Relaxed structures: P63/mmc PdTe(10-11) on F-43m ZnTe(110)

6 cells of PdTe(10-11) on 6 of ZnTe(110), with [1-210] along [001]; the film is strained by −2.7% and −4.5% in the plane and +5.9% along its normal. The learned potential PET-MAD placed the film on the substrate, for up to three pairs of terminations. DFT then relaxed up to 6 Å on each side of the interface, with the rest of the substrate held and the rest of the film rigid, and the same atoms of each slab alone.

The interface (48 Pd, 102 Te and 54 Zn atoms), relaxed in r2SCAN+rVV10:
204
Lattice="0 12.1707 0 -12.909 0 0 0 0 44.8" pbc="T T F"
Te -10.761 4.4 7.167
Te -6.458 4.4 7.167
Te -2.155 4.4 7.167
Te -10.761 10.485 7.167
Te -6.458 10.485 7.167
Te -2.155 10.485 7.167
Zn -8.611 5.62 7.895
Zn -4.308 5.62 7.895
Zn -0.005 5.62 7.895
Zn -8.611 11.705 7.895
Zn -4.308 11.705 7.895
Zn -0.005 11.705 7.895
Zn -10.759 3.059 9.428
Zn -6.456 3.059 9.428
Zn -2.153 3.059 9.428
Zn -10.759 9.144 9.428
Zn -6.456 9.144 9.428
Zn -2.153 9.144 9.428
Te -8.609 1.528 9.532
Te -4.306 1.528 9.532
Te -0.003 1.528 9.532
Te -8.609 7.613 9.532
Te -4.306 7.613 9.532
Te -0.003 7.613 9.532
Te -10.757 4.547 11.636
Te -6.454 4.547 11.636
Te -2.151 4.547 11.636
Te -10.757 10.633 11.636
Te -6.454 10.633 11.636
Te -2.151 10.633 11.636
Zn -8.605 6.075 11.679
Zn -4.302 6.075 11.679
Zn 0.001 6.075 11.679
Zn -8.605 12.16 11.679
Zn -4.302 12.16 11.679
Zn 0.001 12.16 11.679
Te -8.606 1.521 13.802
Te -4.303 1.521 13.802
Te 0 1.521 13.802
Zn -10.758 3.043 13.802
Zn -6.455 3.043 13.802
Zn -2.151 3.043 13.802
Te -8.606 7.607 13.802
Te -4.303 7.607 13.802
Te 0 7.607 13.802
Zn -10.758 9.128 13.802
Zn -6.455 9.128 13.802
Zn -2.151 9.128 13.802
Zn -8.606 0 15.953
Zn -4.303 0 15.953
Zn 0 0 15.953
Te -10.758 4.564 15.953
Te -6.455 4.564 15.953
Te -2.151 4.564 15.953
Zn -8.606 6.085 15.953
Zn -4.303 6.085 15.953
Zn 0 6.085 15.953
Te -10.758 10.649 15.953
Te -6.455 10.649 15.953
Te -2.151 10.649 15.953
Te -8.606 1.521 18.105
Te -4.303 1.521 18.105
Te 0 1.521 18.105
Zn -10.758 3.043 18.105
Zn -6.455 3.043 18.105
Zn -2.151 3.043 18.105
Te -8.606 7.607 18.105
Te -4.303 7.607 18.105
Te 0 7.607 18.105
Zn -10.758 9.128 18.105
Zn -6.455 9.128 18.105
Zn -2.151 9.128 18.105
Te -10.837 4.61 20.202
Te -2.19 4.557 20.239
Zn -8.634 6.059 20.236
Zn -4.338 6.068 20.238
Te -10.728 10.677 20.23
Te -6.426 10.694 20.205
Te -2.107 10.692 20.228
Zn -12.876 0.049 20.307
Zn -8.573 0.015 20.258
Zn -4.269 0.046 20.318
Te -6.475 4.554 20.263
Zn -0.074 6.145 20.311
Zn -10.806 3.017 22.236
Te -8.594 1.638 22.323
Te -4.338 7.699 22.291
Zn -10.803 9.106 22.324
Zn -6.551 9.112 22.277
Zn -2.102 9.091 22.277
Zn -2.159 3.042 22.404
Zn -6.349 3.065 22.439
Te -8.639 7.552 22.396
Te -0.064 1.478 22.546
Te -12.864 7.555 22.536
Te -4.3 1.458 22.567
Te -1.749 4.892 24.243
Zn -8.159 5.795 24.293
Te -7.081 10.723 24.3
Te -11.13 10.761 24.357
Zn -9.143 0.384 24.572
Te -10.356 4.2 24.586
Te -5.857 4.652 24.552
Zn -3.811 6.507 24.586
Te -2.778 10.316 24.564
Zn -0.613 11.968 24.665
Zn -4.925 12.085 24.779
Zn -12.32 6.118 25.022
Pd -2.809 0.488 26.019
Pd -9.089 10.088 26.02
Pd -9.777 6.313 26.139
Pd -2.932 3.615 26.167
Pd -9.733 2.171 26.3
Pd -3.163 8.279 26.332
Te -0.506 8.157 26.702
Te -7.15 1.976 26.985
Pd -11.757 10.267 27.103
Pd -5.566 4.112 27.224
Pd -5.373 12.169 27.363
Te -0.645 0.092 27.501
Te -7.349 6.238 27.462
Te -0.775 4.008 27.589
Te -3.75 6.132 27.73
Pd -11.995 6.201 27.739
Te -7.169 10.187 27.728
Te -10.139 8.265 27.845
Te -10.098 0.104 27.897
Te -3.804 2.048 27.992
Pd -5.482 8.133 27.97
Pd -11.893 2.066 28.087
Te -3.752 10.189 28.208
Te -10.27 4.176 28.253
Pd -1.121 9.973 28.905
Pd -7.691 0.268 29.17
Pd -7.723 4.117 29.157
Pd -1.429 6.033 29.221
Pd -7.929 8.149 29.44
Pd -1.458 2.14 29.468
Pd -10.158 0.163 30.735
Te -5.515 4.212 30.69
Te -11.997 6.227 30.704
Te -11.983 10.288 30.686
Te -5.513 0.123 30.809
Te -11.983 2.148 30.848
Te -5.533 8.223 30.81
Pd -3.717 6.265 30.856
Te -1.856 8.227 30.926
Pd -3.682 10.233 30.903
Te -8.348 2.174 31.045
Pd -10.165 4.174 30.959
Pd -3.737 2.18 31.097
Pd -10.195 8.279 31.101
Te -2.037 4.214 31.331
Te -8.466 10.299 31.304
Te -2.022 0.153 31.371
Te -8.476 6.242 31.353
Pd -12.513 0.132 32.599
Pd -6.059 2.161 32.599
Pd -12.513 4.189 32.599
Pd -6.059 6.218 32.599
Pd -12.513 8.246 32.599
Pd -6.059 10.274 32.599
Te -10.152 0.135 33.984
Te -3.697 2.163 33.984
Te -10.152 4.192 33.984
Te -3.697 6.22 33.984
Te -10.152 8.249 33.984
Te -3.697 10.277 33.984
Pd -1.9 0.136 34.344
Pd -8.355 2.165 34.344
Pd -1.9 4.193 34.344
Pd -8.355 6.221 34.344
Pd -1.9 8.25 34.344
Pd -8.355 10.278 34.344
Te -6.586 0.133 34.392
Te -0.132 2.162 34.392
Te -6.586 4.19 34.392
Te -0.132 6.219 34.392
Te -6.586 8.247 34.392
Te -0.132 10.276 34.392
Pd -4.298 0.135 35.852
Pd -10.752 2.163 35.852
Pd -4.298 4.191 35.852
Pd -10.752 6.22 35.852
Pd -4.298 8.248 35.852
Pd -10.752 10.277 35.852
Pd -6.781 0.135 37.148
Pd -0.327 2.163 37.148
Pd -6.781 4.192 37.148
Pd -0.327 6.22 37.148
Pd -6.781 8.249 37.148
Pd -0.327 10.277 37.148
Te -2.002 0.135 37.258
Te -8.457 2.163 37.258
Te -2.002 4.192 37.258
Te -8.457 6.22 37.258
Te -2.002 8.249 37.258
Te -8.457 10.277 37.258
Te -11.498 0.137 37.671
Te -5.044 2.165 37.671
Te -11.498 4.194 37.671
Te -5.044 6.222 37.671
Te -11.498 8.251 37.671
Te -5.044 10.279 37.671

The strained slab of P63/mmc PdTe(10-11) alone (48 Pd and 48 Te atoms), relaxed in r2SCAN+rVV10:
96
Lattice="0 12.1707 0 -12.909 0 0 0 0 25.6" pbc="T T F"
Te -0.337 4.265 7.152
Te -0.355 8.374 7.254
Pd -3.207 0.262 7.39
Te -6.567 6.228 7.55
Pd -9.597 2.208 7.597
Te -6.778 10.207 7.642
Pd -2.731 4.195 8.057
Te -0.75 0.287 8.169
Pd -11.852 6.294 8.159
Te -7.112 2.184 8.265
Pd -8.94 6.427 8.386
Pd -12.021 10.367 8.529
Pd -9.118 10.348 8.567
Pd -12.124 2.426 8.665
Pd -5.335 8.258 8.676
Pd -5.523 0.01 8.836
Pd -5.385 4.297 8.85
Te -3.61 10.267 8.79
Te -10.26 4.302 8.962
Te -10.448 0.304 9.131
Te -3.846 2.118 9.086
Te -3.499 6.404 9.176
Te -10.531 8.297 9.219
Pd -1.194 7.849 9.642
Pd -0.782 5.009 9.829
Pd -7.883 8.323 10.149
Pd -7.949 0.371 10.206
Pd -7.848 4.076 10.188
Pd -1.385 10.59 10.217
Pd -1.449 2.049 10.271
Te -12.108 6.16 11.646
Te -5.554 8.28 11.56
Te -5.61 0.119 11.657
Te -12.046 2.2 11.689
Te -5.569 4.204 11.656
Te -12.069 10.32 11.731
Pd -10.203 4.256 11.799
Pd -3.755 10.297 11.822
Pd -10.212 0.156 11.901
Pd -3.771 2.176 11.904
Pd -3.748 6.22 11.884
Te -8.394 6.251 11.994
Pd -10.204 8.233 11.957
Te -1.988 4.207 12.066
Te -2.038 8.274 12.105
Te -8.437 10.284 12.075
Te -2.059 0.15 12.216
Te -8.498 2.21 12.195
Pd -12.556 0.138 13.5
Pd -6.101 2.166 13.5
Pd -12.556 4.195 13.5
Pd -6.101 6.223 13.5
Pd -12.556 8.252 13.5
Pd -6.101 10.28 13.5
Te -10.194 0.141 14.885
Te -3.74 2.169 14.885
Te -10.194 4.197 14.885
Te -3.74 6.226 14.885
Te -10.194 8.254 14.885
Te -3.74 10.283 14.885
Pd -1.942 0.142 15.245
Pd -8.397 2.17 15.245
Pd -1.942 4.199 15.245
Pd -8.397 6.227 15.245
Pd -1.942 8.256 15.245
Pd -8.397 10.284 15.245
Te -6.628 0.139 15.294
Te -0.174 2.167 15.294
Te -6.628 4.196 15.294
Te -0.174 6.224 15.294
Te -6.628 8.253 15.294
Te -0.174 10.281 15.294
Pd -4.34 0.14 16.754
Pd -10.795 2.169 16.754
Pd -4.34 4.197 16.754
Pd -10.795 6.226 16.754
Pd -4.34 8.254 16.754
Pd -10.795 10.283 16.754
Pd -6.824 0.141 18.049
Pd -0.369 2.169 18.049
Pd -6.824 4.197 18.049
Pd -0.369 6.226 18.049
Pd -6.824 8.254 18.049
Pd -0.369 10.283 18.049
Te -2.045 0.141 18.159
Te -8.499 2.169 18.159
Te -2.045 4.197 18.159
Te -8.499 6.226 18.159
Te -2.045 8.254 18.159
Te -8.499 10.283 18.159
Te -11.541 0.143 18.572
Te -5.086 2.171 18.572
Te -11.541 4.199 18.572
Te -5.086 6.228 18.572
Te -11.541 8.256 18.572
Te -5.086 10.285 18.572

The interface (48 Pd, 102 Te and 54 Zn atoms), relaxed in r2SCAN+rVV10:
204
Lattice="0 12.1707 0 -12.909 0 0 0 0 44.8" pbc="T T F"
Te -10.761 4.4 6.823
Te -6.458 4.4 6.823
Te -2.155 4.4 6.823
Te -10.761 10.485 6.823
Te -6.458 10.485 6.823
Te -2.155 10.485 6.823
Zn -8.611 5.62 7.552
Zn -4.308 5.62 7.552
Zn -0.005 5.62 7.552
Zn -8.611 11.705 7.552
Zn -4.308 11.705 7.552
Zn -0.005 11.705 7.552
Zn -10.759 3.059 9.084
Zn -6.456 3.059 9.084
Zn -2.153 3.059 9.084
Zn -10.759 9.144 9.084
Zn -6.456 9.144 9.084
Zn -2.153 9.144 9.084
Te -8.609 1.528 9.189
Te -4.306 1.528 9.189
Te -0.003 1.528 9.189
Te -8.609 7.613 9.189
Te -4.306 7.613 9.189
Te -0.003 7.613 9.189
Te -10.757 4.547 11.293
Te -6.454 4.547 11.293
Te -2.151 4.547 11.293
Zn -8.605 6.075 11.336
Zn -4.302 6.075 11.336
Zn 0.001 6.075 11.336
Te -10.757 10.633 11.293
Te -6.454 10.633 11.293
Te -2.151 10.633 11.293
Zn -8.605 12.16 11.336
Zn -4.302 12.16 11.336
Zn 0.001 12.16 11.336
Te -8.606 1.521 13.459
Te -4.303 1.521 13.459
Te 0 1.521 13.459
Zn -10.758 3.043 13.459
Zn -6.455 3.043 13.459
Zn -2.151 3.043 13.459
Te -8.606 7.607 13.459
Te -4.303 7.607 13.459
Te 0 7.607 13.459
Zn -10.758 9.128 13.459
Zn -6.455 9.128 13.459
Zn -2.151 9.128 13.459
Zn -8.606 0 15.61
Zn -4.303 0 15.61
Zn 0 0 15.61
Te -10.758 4.564 15.61
Te -6.455 4.564 15.61
Te -2.151 4.564 15.61
Zn -8.606 6.085 15.61
Zn -4.303 6.085 15.61
Zn 0 6.085 15.61
Te -10.758 10.649 15.61
Te -6.455 10.649 15.61
Te -2.151 10.649 15.61
Te -8.606 1.521 17.762
Te -4.303 1.521 17.762
Te 0 1.521 17.762
Zn -10.758 3.043 17.762
Zn -6.455 3.043 17.762
Zn -2.151 3.043 17.762
Te -8.606 7.607 17.762
Te -4.303 7.607 17.762
Te 0 7.607 17.762
Zn -10.758 9.128 17.762
Zn -6.455 9.128 17.762
Zn -2.151 9.128 17.762
Te -10.745 4.535 19.89
Te -6.436 4.525 19.916
Te -2.154 4.527 19.932
Zn -12.907 6.027 19.881
Zn -8.58 6.043 19.871
Zn -4.304 6.054 19.891
Te -10.745 10.719 19.868
Te -6.449 10.723 19.861
Te -2.16 10.696 19.877
Zn -0.014 0.04 19.956
Zn -8.586 0.075 19.974
Zn -4.298 0.076 19.98
Zn -10.755 9.043 21.865
Zn -2.132 9.032 21.882
Zn -10.776 2.975 22.007
Te -12.888 7.582 21.992
Te -8.571 7.634 21.963
Te -4.344 7.664 21.965
Zn -6.457 9.219 21.983
Zn -6.4 3.097 22.143
Zn -2.132 3.066 22.149
Te -4.271 1.517 22.22
Te -0.018 1.476 22.189
Te -8.559 1.562 22.168
Zn -8.635 5.716 23.688
Te -10.665 10.629 23.952
Te -10.877 4.525 24.107
Zn -4.314 6.224 24.13
Te -2.09 10.385 24.117
Zn -4.262 11.859 24.145
Te -2.12 4.778 24.167
Te -6.497 10.557 24.207
Zn -12.903 11.956 24.249
Te -6.401 4.613 24.283
Zn -12.839 6.298 24.305
Zn -8.565 0.055 24.377
Te -9.91 1.574 26.399
Te -3.628 7.568 26.594
Te -0.103 7.617 26.709
Te -10.037 9.713 26.753
Pd -1.867 9.736 26.78
Te -3.617 3.571 26.868
Te -3.655 11.896 26.895
Te -10.043 5.686 26.984
Te -0.149 11.855 26.98
Pd -1.813 5.628 27.132
Pd -8.251 11.757 27.067
Te -6.557 1.608 27.286
Pd -1.831 1.633 27.315
Pd -8.314 3.54 27.288
Pd -8.325 7.682 27.298
Te -0.124 3.613 27.4
Te -6.66 9.697 27.437
Te -6.709 5.628 27.559
Pd -10.769 11.891 28.428
Pd -4.221 9.661 28.471
Pd -4.251 5.663 28.595
Pd -10.878 7.705 28.612
Pd -4.303 1.667 28.747
Pd -10.71 3.739 28.729
Te -1.837 9.741 29.735
Te -1.915 5.76 30.015
Te -8.457 11.784 30.007
Te -1.96 1.642 30.135
Te -8.412 3.68 30.114
Te -8.473 7.763 30.074
Pd -6.661 1.633 30.198
Pd -0.191 3.671 30.195
Pd -6.636 9.749 30.154
Pd -6.627 5.757 30.258
Pd -0.141 11.81 30.264
Te -11.273 1.631 30.439
Pd -0.13 7.784 30.411
Te -11.281 9.815 30.384
Te -4.841 3.694 30.526
Te -4.793 7.761 30.467
Te -11.351 5.743 30.619
Te -4.867 11.766 30.605
Pd -8.932 1.664 31.891
Pd -2.478 3.693 31.891
Pd -8.932 5.721 31.891
Pd -2.478 7.75 31.891
Pd -8.932 9.778 31.891
Pd -2.478 11.807 31.891
Te -6.578 1.667 33.227
Te -0.123 3.695 33.227
Te -6.578 5.724 33.227
Te -0.123 7.752 33.227
Te -6.578 9.781 33.227
Te -0.123 11.809 33.227
Pd -11.283 1.667 33.488
Pd -4.828 3.696 33.488
Pd -11.283 5.724 33.488
Pd -4.828 7.753 33.488
Pd -11.283 9.781 33.488
Pd -4.828 11.81 33.488
Te -3.018 1.666 33.726
Te -9.473 3.694 33.726
Te -3.018 5.723 33.726
Te -9.473 7.751 33.726
Te -3.018 9.78 33.726
Te -9.473 11.808 33.726
Pd -0.692 1.66 35.171
Pd -7.146 3.688 35.171
Pd -0.692 5.717 35.171
Pd -7.146 7.745 35.171
Pd -0.692 9.774 35.171
Pd -7.146 11.802 35.171
Te -11.258 1.664 36.505
Te -4.803 3.692 36.505
Te -11.258 5.721 36.505
Te -4.803 7.749 36.505
Te -11.258 9.778 36.505
Te -4.803 11.806 36.505
Pd -3.053 1.661 36.628
Pd -9.508 3.69 36.628
Pd -3.053 5.718 36.628
Pd -9.508 7.747 36.628
Pd -3.053 9.775 36.628
Pd -9.508 11.804 36.628
Te -7.867 1.66 37.127
Te -1.412 3.689 37.127
Te -7.867 5.717 37.127
Te -1.412 7.746 37.127
Te -7.867 9.774 37.127
Te -1.412 11.803 37.127
Pd -5.443 1.663 37.999
Pd -11.897 3.692 37.999
Pd -5.443 5.72 37.999
Pd -11.897 7.749 37.999
Pd -5.443 9.777 37.999
Pd -11.897 11.806 37.999

The strained slab of P63/mmc PdTe(10-11) alone (48 Pd and 48 Te atoms), relaxed in r2SCAN+rVV10:
96
Lattice="0 12.1707 0 -12.909 0 0 0 0 25.6" pbc="T T F"
Te -9.994 1.663 7.225
Te -3.539 3.692 7.225
Te -9.994 5.72 7.225
Te -3.539 7.749 7.225
Te -9.994 9.777 7.225
Te -3.539 11.806 7.225
Te -6.61 1.663 7.569
Te -0.155 3.692 7.569
Te -6.61 5.72 7.569
Te -0.155 7.749 7.569
Te -6.61 9.777 7.569
Te -0.155 11.806 7.569
Pd -1.803 1.663 7.758
Pd -8.257 3.692 7.758
Pd -1.803 5.72 7.758
Pd -8.257 7.749 7.758
Pd -1.803 9.777 7.758
Pd -8.257 11.806 7.758
Pd -4.337 1.663 9.037
Pd -10.792 3.692 9.037
Pd -4.337 5.72 9.037
Pd -10.792 7.749 9.037
Pd -4.337 9.777 9.037
Pd -10.792 11.806 9.037
Pd -6.788 1.664 10.391
Pd -0.333 3.692 10.391
Pd -6.788 5.721 10.391
Pd -0.333 7.749 10.391
Pd -6.788 9.777 10.391
Pd -0.333 11.806 10.391
Te -2.079 1.663 10.489
Te -8.534 3.692 10.489
Te -2.079 5.72 10.489
Te -8.534 7.749 10.489
Te -2.079 9.777 10.489
Te -8.534 11.806 10.489
Te -11.422 1.664 10.897
Te -4.967 3.692 10.897
Te -11.422 5.721 10.897
Te -4.967 7.749 10.897
Te -11.422 9.777 10.897
Te -4.967 11.806 10.897
Pd -8.959 1.663 12.289
Pd -2.504 3.691 12.289
Pd -8.959 5.72 12.289
Pd -2.504 7.748 12.289
Pd -8.959 9.777 12.289
Pd -2.504 11.805 12.289
Te -6.604 1.665 13.624
Te -0.15 3.694 13.624
Te -6.604 5.722 13.624
Te -0.15 7.751 13.624
Te -6.604 9.779 13.624
Te -0.15 11.808 13.624
Pd -11.31 1.666 13.886
Pd -4.855 3.694 13.886
Pd -11.31 5.723 13.886
Pd -4.855 7.751 13.886
Pd -11.31 9.78 13.886
Pd -4.855 11.808 13.886
Te -3.045 1.664 14.124
Te -9.5 3.693 14.124
Te -3.045 5.721 14.124
Te -9.5 7.75 14.124
Te -3.045 9.778 14.124
Te -9.5 11.807 14.124
Pd -0.718 1.659 15.569
Pd -7.173 3.687 15.569
Pd -0.718 5.715 15.569
Pd -7.173 7.744 15.569
Pd -0.718 9.772 15.569
Pd -7.173 11.801 15.569
Te -11.285 1.662 16.903
Te -4.83 3.691 16.903
Te -11.285 5.719 16.903
Te -4.83 7.748 16.903
Te -11.285 9.776 16.903
Te -4.83 11.805 16.903
Pd -3.08 1.66 17.026
Pd -9.535 3.688 17.026
Pd -3.08 5.717 17.026
Pd -9.535 7.745 17.026
Pd -3.08 9.774 17.026
Pd -9.535 11.802 17.026
Te -7.894 1.659 17.525
Te -1.439 3.687 17.525
Te -7.894 5.716 17.525
Te -1.439 7.744 17.525
Te -7.894 9.773 17.525
Te -1.439 11.801 17.525
Pd -5.47 1.662 18.397
Pd -11.924 3.69 18.397
Pd -5.47 5.719 18.397
Pd -11.924 7.747 18.397
Pd -5.47 9.776 18.397
Pd -11.924 11.804 18.397
